Relaxed structures from a DFT study of interstitial H in amorphous InGaZnO4 (cooled at 270 K/ps)

They can include metastable forms and reference structures, such as a clean host or a free molecule. Learned potentials proposed many of the starting structures, and made any amorphous part.

A periodic cell (Ga24HIn24O96Zn24, charge -1), relaxed in HSE06:
169
Lattice="13.0094 0 0 0 13.0094 0 0 0 13.0094" pbc="T T T"
O 6.841 10.257 0.012
Ga 3.767 0.852 0.058
O 7.324 2.605 0.098
O 8.842 7.942 0.242
Ga 8.215 11.48 0.309
O 3.305 2.6 0.527
O 3.295 6.068 0.616
Zn 3.864 8.162 0.572
O 11.815 3.59 0.662
O 12.745 10.062 0.698
In 5.33 5.632 0.914
O 11.738 12.606 1.001
O 7.398 5.396 1.132
O 8.398 0.086 1.176
Zn 10.61 7.397 1.225
O 5.606 7.636 1.391
In 7.326 8.863 1.472
O 4.241 12.882 1.52
In 10.904 10.742 1.68
O 0.824 7.008 1.936
O 1.399 12.255 1.862
Ga 10.869 4.229 2.014
O 8.72 10.476 2.001
In 7.345 3.452 2.139
Zn 0.353 8.904 2.119
O 3.645 9.26 2.132
O 10.068 5.851 2.222
O 5.059 4.074 2.28
In 2.959 11.149 2.414
O 1.118 2.001 2.539
In 3.067 2.963 2.503
O 9.487 3.045 2.517
Zn 2.579 6.201 2.517
O 11.216 8.725 2.52
In 12.823 0.298 2.756
Zn 7.911 0.31 3.017
O 6.679 1.815 3.104
In 5.134 0.472 3.314
Zn 8.572 6.13 3.31
Ga 4.848 8.399 3.334
O 1.987 4.496 3.413
O 6.587 8.976 3.413
O 12.104 4.442 3.496
O 1.28 9.935 3.511
Zn 0.183 6.21 3.623
O 4.23 6.644 3.605
O 11.451 11.622 3.573
Ga 0.384 3.142 3.744
Zn 7.576 10.568 3.817
Zn 5.444 5.069 3.944
O 6.585 12.161 3.858
O 11.881 1.749 4.048
Ga 10.085 2.164 4.039
O 7.383 4.807 3.955
O 3.758 11.975 4.106
O 3.66 1.842 4.191
O 9.317 0.544 4.288
O 9.002 7.763 4.344
Ga 10.802 8.271 4.281
O 1.654 7.205 4.715
O 11.772 6.76 4.811
Ga 2.178 8.948 4.815
O 0.695 12.829 4.757
Zn 2.502 0.317 4.872
O 4.043 9.143 4.948
Ga 10.183 12.068 4.878
In 12.938 10.927 5.091
Zn 10.892 5.073 5.227
O 8.923 10.778 5.219
O 1.067 2.646 5.434
O 9.826 3.337 5.407
Zn 3.183 6.183 5.409
O 11.759 9.312 5.414
O 4.579 4.56 5.572
Zn 8.082 4.163 5.739
In 3.118 3.156 5.805
Zn 12.562 0.958 5.911
In 4.403 11.158 5.925
Ga 8.284 7.348 6.02
O 1.495 10.035 6.162
O 9.18 5.784 6.324
O 6.506 6.992 6.335
O 11.318 12.389 6.287
Zn 12.672 7.776 6.406
O 3.534 12.988 6.508
O 2.091 4.908 6.635
O 6.246 10.335 6.571
Ga 8.079 10.443 6.812
O 11.688 4.594 6.971
O 6.851 3.533 7.063
O 4.036 6.824 7.137
In 0.48 3.71 7.198
In 5.179 8.542 7.166
Zn 10.451 2.905 7.334
In 5.657 5.239 7.314
O 8.413 8.684 7.309
O 12.285 2.009 7.543
O 11.183 7.624 7.606
O 3.727 10.061 7.606
O 1.163 7.785 7.742
O 2.723 2.288 7.764
O 9.346 1.428 7.858
Zn 10.245 12.759 7.912
Ga 2.619 0.387 8.03
Ga 1.595 9.599 7.981
In 10.497 5.817 8.163
O 8.752 11.477 8.16
O 1.166 12.331 8.212
In 2.402 6.256 8.306
In 7.679 2.337 8.542
O 12.804 10.076 8.563
O 9.363 4.088 8.757
O 4.263 4.675 8.911
Zn 11.577 8.719 9.02
O 1.276 4.463 9.098
O 6.875 5.849 9.133
In 7.734 7.93 9.136
O 6.671 0.615 9.245
Ga 2.933 3.447 9.186
O 5.684 8.328 9.314
Zn 12.336 1.57 9.443
Zn 3.851 10.916 9.366
Ga 12.961 11.675 9.399
H 1.037 1.363 9.522
O 3.63 12.914 9.47
O 11.416 12.797 9.587
O 9.327 6.792 9.702
O 2.299 9.795 9.735
In 7.651 11.781 9.843
Ga 8.321 4.91 10.025
O 11.852 5.87 9.959
O 3.158 6.785 10.225
Ga 5.211 0.227 10.269
In 5.172 6.209 10.337
O 5.583 11.332 10.35
O 7.207 3.35 10.353
O 7.968 9.645 10.433
Ga 0.048 4.638 10.53
O 12.074 3.099 10.634
O 2.806 2.83 10.858
Ga 2.573 8.416 10.904
O 11.036 8.612 10.877
Zn 1.588 1.278 11.064
Ga 10.684 6.639 11.153
O 12.81 11.27 11.247
In 5.98 9.375 11.302
O 9.143 5.363 11.687
O 6.543 7.107 11.728
Zn 9.409 9.293 11.7
O 8.08 12.639 11.682
O 5.148 1.312 11.767
Ga 6.099 2.968 11.767
In 11.061 12.583 11.803
O 4.045 8.961 11.892
Zn 12.614 9.304 11.901
O 5.08 4.552 11.98
O 1.032 5 12.021
O 1.159 8.168 11.991
O 12.85 0.971 12.059
O 10.131 1.446 12.084
O 2.459 12.964 12.168
Ga 11.704 2.441 12.338
In 2.917 4.295 12.345
O 9.954 10.929 12.63
Ga 8.433 1.192 12.722
Ga 7.988 6.362 12.68
O 11.578 6.768 12.753
Zn 0.512 6.599 13.005
In 0.678 12.098 12.998

A periodic cell (Ga24HIn24O96Zn24, charge -1), relaxed in r2SCAN:
169
Lattice="13.0094 0 0 0 13.0094 0 0 0 13.0094" pbc="T T T"
O 6.855 10.307 0.034
O 7.365 2.609 0.11
In 0.81 11.935 0.089
O 8.861 7.981 0.216
Ga 8.25 11.508 0.324
O 3.084 2.765 0.382
O 11.884 3.613 0.566
O 3.254 6.068 0.67
Zn 3.651 8.219 0.722
O 12.734 9.997 0.698
In 5.289 5.679 1.015
O 11.889 12.54 1.001
O 8.647 0.127 1.13
O 7.407 5.509 1.202
Zn 10.585 7.377 1.19
O 5.527 7.743 1.389
In 7.329 8.882 1.479
O 4.211 0.769 1.744
In 10.908 10.69 1.693
O 0.75 6.86 1.885
In 3.879 11.292 1.922
Ga 10.937 4.187 1.964
Zn 0.275 8.729 2.04
O 8.75 10.479 1.995
In 7.383 3.434 2.148
O 1.556 11.916 2.069
O 5.18 3.955 2.24
O 10.13 5.811 2.178
In 3.207 2.705 2.423
O 1.179 1.827 2.546
O 9.544 3.015 2.46
O 11.183 8.668 2.515
O 3.304 8.894 2.525
Zn 2.561 6.095 2.608
H 1.311 11.053 2.56
In 12.825 0.22 2.79
Zn 8.014 0.312 2.901
Zn 8.556 6.124 3.172
O 6.572 12.07 3.214
Ga 4.907 8.255 3.35
O 6.911 1.864 3.373
O 12.184 4.414 3.437
O 2.154 4.261 3.451
O 6.622 8.926 3.453
O 0.928 9.855 3.458
In 5.284 0.605 3.577
Zn 0.143 6.199 3.608
O 4.366 6.468 3.586
O 11.413 11.586 3.574
Ga 0.462 3.095 3.66
Zn 7.547 10.578 3.793
O 11.866 1.728 3.991
Ga 10.068 2.138 4.015
O 7.459 4.788 3.959
Zn 5.518 4.919 3.975
O 3.876 11.998 4.073
O 9.292 0.522 4.324
O 8.998 7.718 4.288
Ga 10.784 8.253 4.28
O 3.687 1.795 4.354
Ga 2.267 8.915 4.354
O 1.769 7.12 4.479
Zn 2.471 0.252 4.746
O 11.784 6.747 4.839
O 0.648 12.77 4.757
Ga 10.172 12.04 4.89
O 4.1 8.975 5.015
In 12.939 10.839 5.126
Zn 10.889 5.051 5.198
O 8.836 10.812 5.209
O 0.985 2.622 5.409
O 9.858 3.328 5.389
Zn 3.293 6.266 5.407
O 11.653 9.304 5.486
In 3.003 3.302 5.633
O 4.618 4.553 5.612
Zn 8.109 4.152 5.731
Zn 12.531 0.985 5.835
In 4.082 11.005 5.896
Ga 8.252 7.327 5.955
O 1.674 9.965 5.976
O 9.201 5.801 6.327
O 6.486 6.933 6.26
O 11.32 12.374 6.296
Zn 12.653 7.77 6.395
O 6.136 10.398 6.544
O 2.028 5.004 6.551
O 2.987 12.705 6.584
Ga 7.97 10.455 6.79
O 11.673 4.608 6.967
O 6.911 3.501 7.068
In 5.22 8.517 7.09
In 0.474 3.719 7.165
O 4.049 6.809 7.179
O 8.325 8.681 7.249
Zn 10.469 2.928 7.327
In 5.689 5.198 7.337
O 12.303 1.989 7.507
O 2.694 2.347 7.699
O 11.222 7.713 7.671
O 1.117 7.807 7.742
O 3.692 9.97 7.687
Ga 1.772 9.545 7.86
Zn 10.23 12.685 7.898
O 9.457 1.422 7.958
Ga 2.574 0.52 8.112
In 10.492 5.878 8.132
O 8.711 11.461 8.129
In 2.384 6.269 8.295
O 0.017 10.353 8.357
In 7.755 2.348 8.579
O 9.381 4.108 8.759
O 4.293 4.667 8.948
Zn 11.771 8.939 8.916
O 1.289 4.494 9.039
Ga 2.951 3.458 9.142
O 6.886 5.871 9.123
In 7.722 7.972 9.133
O 1.031 0.274 9.213
O 6.71 0.623 9.251
Zn 12.165 1.461 9.342
O 5.657 8.355 9.322
Zn 3.9 10.873 9.422
O 3.694 12.896 9.41
Ga 0.019 11.724 9.546
O 11.354 12.67 9.621
O 9.319 6.822 9.695
O 2.283 9.809 9.763
O 11.816 5.828 9.928
In 7.675 11.776 9.864
Ga 8.345 4.95 10.028
O 3.125 6.767 10.248
Ga 5.245 0.242 10.272
In 5.178 6.263 10.339
O 7.258 3.382 10.377
Ga 0.037 4.609 10.442
O 7.974 9.662 10.45
O 5.584 11.342 10.396
O 12.217 2.978 10.532
O 11.088 8.707 10.731
O 2.669 2.747 10.758
Ga 2.582 8.425 10.939
Zn 1.613 1.135 11.034
Ga 10.691 6.712 11.08
O 12.883 11.194 11.315
In 5.97 9.369 11.373
O 5.143 1.408 11.718
O 9.16 5.39 11.701
O 6.574 7.157 11.719
Zn 9.459 9.311 11.66
O 8.064 12.671 11.7
Ga 6.139 3.038 11.781
O 0.986 5.025 11.928
Zn 12.588 9.2 11.928
In 11.134 12.546 11.854
O 12.925 0.895 12.006
O 10.22 1.453 12.022
O 5.094 4.605 11.986
O 4.036 8.896 11.988
O 1.198 8.162 12.066
In 2.899 4.414 12.223
Ga 11.824 2.405 12.279
O 2.539 12.93 12.291
O 9.982 10.922 12.631
Ga 8.521 1.234 12.676
Ga 7.994 6.394 12.683
O 11.591 6.951 12.665
Ga 3.762 1.085 13.005
Zn 0.495 6.549 12.979

A periodic cell (Ga24HIn24O96Zn24, charge -1), relaxed in HSE06:
169
Lattice="13.0094 0 0 0 13.0094 0 0 0 13.0094" pbc="T T T"
Ga 3.758 1.097 0.008
O 6.865 10.301 0.014
O 7.364 2.599 0.098
In 0.8 11.956 0.103
O 8.837 7.973 0.222
Ga 8.252 11.507 0.316
O 3.062 2.766 0.394
O 11.853 3.61 0.561
O 3.27 6.05 0.667
Zn 3.688 8.206 0.712
O 12.724 10.011 0.698
In 5.287 5.656 1.02
O 11.886 12.548 1.014
O 8.621 0.125 1.12
O 7.388 5.463 1.158
Zn 10.569 7.371 1.188
O 5.553 7.711 1.38
In 7.318 8.892 1.464
In 10.908 10.698 1.693
O 4.22 0.812 1.752
O 0.742 6.864 1.875
In 3.936 11.289 1.895
Ga 10.931 4.184 1.971
Zn 0.273 8.735 2.031
O 8.752 10.479 1.977
In 7.383 3.431 2.137
O 1.53 11.937 2.071
O 5.178 3.946 2.24
O 10.121 5.805 2.184
In 3.192 2.706 2.432
O 9.542 3.02 2.477
O 11.17 8.675 2.509
O 3.3 8.809 2.521
H 1.319 11.071 2.543
O 1.17 1.828 2.56
Zn 2.571 6.123 2.607
In 12.822 0.225 2.803
Zn 8.009 0.326 2.899
Zn 8.577 6.116 3.217
O 6.574 12.09 3.24
Ga 4.91 8.236 3.348
O 6.897 1.874 3.359
O 2.148 4.263 3.437
O 12.182 4.404 3.439
O 6.613 8.938 3.422
O 0.953 9.845 3.447
In 5.279 0.616 3.572
Zn 0.144 6.189 3.595
O 4.392 6.452 3.601
O 11.411 11.584 3.576
Ga 0.474 3.1 3.672
Zn 7.542 10.583 3.786
O 11.869 1.726 4
Ga 10.075 2.141 4.024
O 7.461 4.779 3.955
Zn 5.514 4.882 3.98
O 3.895 12.005 4.088
O 9.306 0.523 4.305
O 9.002 7.72 4.312
Ga 10.787 8.256 4.274
Ga 2.279 8.896 4.344
O 3.682 1.797 4.358
O 1.781 7.102 4.468
Zn 2.476 0.23 4.756
O 11.79 6.756 4.826
O 0.641 12.76 4.767
Ga 10.171 12.041 4.892
O 4.103 8.983 5.002
In 12.956 10.82 5.084
Zn 10.901 5.058 5.214
O 8.821 10.831 5.215
O 0.995 2.634 5.42
O 9.865 3.325 5.401
Zn 3.3 6.24 5.4
O 11.653 9.316 5.47
O 4.623 4.525 5.627
In 3.015 3.276 5.662
Zn 8.116 4.153 5.736
Zn 12.517 0.977 5.843
In 4.105 11.002 5.888
Ga 8.263 7.332 5.981
O 1.651 9.933 5.972
O 9.211 5.805 6.329
O 6.502 6.937 6.301
O 11.289 12.397 6.305
Zn 12.652 7.783 6.392
O 6.135 10.383 6.546
O 2.047 4.982 6.566
O 2.992 12.685 6.598
Ga 7.966 10.457 6.794
O 11.684 4.628 6.976
O 6.916 3.514 7.084
In 5.214 8.512 7.094
In 0.47 3.732 7.157
O 4.053 6.805 7.168
Zn 10.46 2.941 7.344
In 5.685 5.198 7.341
O 8.331 8.691 7.263
O 12.302 2.011 7.51
O 2.724 2.335 7.712
O 11.232 7.711 7.673
O 1.128 7.798 7.743
O 3.691 9.967 7.663
Ga 1.771 9.537 7.853
Zn 10.206 12.699 7.911
O 9.443 1.44 7.99
Ga 2.585 0.514 8.118
In 10.499 5.887 8.138
O 8.681 11.474 8.136
In 2.395 6.27 8.286
O 0.027 10.349 8.386
In 7.733 2.343 8.582
O 9.386 4.13 8.754
O 4.29 4.67 8.944
Zn 11.767 8.94 8.923
O 1.287 4.496 9.03
Ga 2.946 3.466 9.141
O 6.878 5.872 9.13
In 7.718 7.972 9.135
O 1.038 0.276 9.217
O 6.696 0.626 9.261
Zn 12.173 1.463 9.34
O 5.668 8.36 9.309
Zn 3.907 10.87 9.4
O 3.698 12.889 9.414
Ga 0.021 11.733 9.554
O 11.361 12.674 9.63
O 9.319 6.837 9.682
O 2.303 9.797 9.746
O 11.808 5.819 9.938
In 7.658 11.776 9.868
Ga 8.34 4.954 10.015
O 3.144 6.782 10.222
Ga 5.238 0.238 10.284
In 5.176 6.26 10.336
O 7.258 3.381 10.371
Ga 0.042 4.61 10.44
O 7.966 9.662 10.444
O 5.586 11.339 10.394
O 12.228 2.979 10.541
O 11.085 8.709 10.739
O 2.662 2.762 10.757
Ga 2.59 8.426 10.931
Zn 1.611 1.142 11.045
Ga 10.682 6.709 11.079
O 12.893 11.216 11.326
In 5.971 9.364 11.361
O 5.131 1.411 11.721
O 9.143 5.414 11.68
O 6.565 7.16 11.697
Zn 9.454 9.323 11.655
O 8.057 12.667 11.691
Ga 6.139 3.038 11.775
O 1.002 5.036 11.911
Zn 12.595 9.217 11.926
In 11.145 12.55 11.86
O 12.916 0.9 12.015
O 10.218 1.439 12.027
O 5.083 4.594 11.978
O 1.193 8.162 12.036
O 4.044 8.897 11.977
In 2.896 4.403 12.238
Ga 11.811 2.405 12.277
O 2.528 12.945 12.315
O 9.986 10.937 12.625
Ga 8.515 1.224 12.667
Ga 7.972 6.394 12.675
O 11.575 6.948 12.663
Zn 0.485 6.557 12.964
